Relaxed structures from a DFT study of the aqueous cleavage of the Al-O bond of [Al(OH)3-OSi(OH)3]⁻ (a cluster model of a silicate of Al) by water; 3 further explicit waters, hydrolysis

They can include metastable forms and fragments. Learned potentials proposed many of the starting structures.

The reactants' complex (1 Al, 14 H, 11 O and 1 Si atoms, charge -1, singlet), relaxed in B3LYP-D4 in a continuum of water:
27
pbc="F F F"
O 1.524 -1.66 -1.684
Si 0.314 -1.537 -0.579
O -1.095 -1.056 -1.309
O 0.058 -3.062 -0.04
O 0.712 -0.517 0.598
Al 0.609 1.137 1.156
O 1.766 1.51 2.426
O -1.018 1.335 1.816
O 0.896 2.121 -0.309
O -2.771 -0.538 0.933
O -0.922 1.496 -2.204
O 2.61 0.839 -1.997
O -1.902 -2.963 1.874
H 1.995 -0.805 -1.854
H -1.079 -0.142 -1.701
H -0.63 -3.134 0.669
H 2.7 1.536 2.181
H -1.322 2.216 2.071
H 1.052 3.069 -0.196
H -2.363 -0.717 0.059
H -2.192 0.179 1.305
H -0.248 1.813 -1.542
H -0.475 1.543 -3.062
H 2.048 1.365 -1.37
H 3.509 0.897 -1.638
H -1.51 -2.855 2.754
H -2.266 -2.069 1.643

The products' complex (1 Al, 14 H, 11 O and 1 Si atoms, charge -1, singlet), relaxed in B3LYP-D4 in a continuum of water:
27
pbc="F F F"
O 0.953 2.004 -0.507
Si 0.616 2.087 1.088
O 0.639 3.671 1.532
O -0.827 1.375 1.396
O 1.764 1.442 2.05
Al -1.44 -0.69 -1.553
O 0.226 -0.147 -1.899
O -2.174 -1.015 -3.113
O -2.289 0.548 -0.604
O -0.833 -1.358 2.14
O 1.917 -1.229 1.903
O -1.384 -2.051 -0.428
O 2.2 -1.647 -0.808
H 0.681 1.195 -1.029
H 0.056 4.277 1.051
H -1.416 1.116 0.616
H 0.439 0.027 -2.827
H -3.095 -1.308 -3.128
H -2.655 1.294 -1.097
H -0.87 -0.382 2.06
H 0.952 -1.396 2.042
H 1.872 0.449 2.017
H 2.056 -1.403 0.94
H -0.848 -2.813 -0.684
H -1.057 -1.663 1.221
H 1.488 -1.098 -1.233
H 3.032 -1.285 -1.148
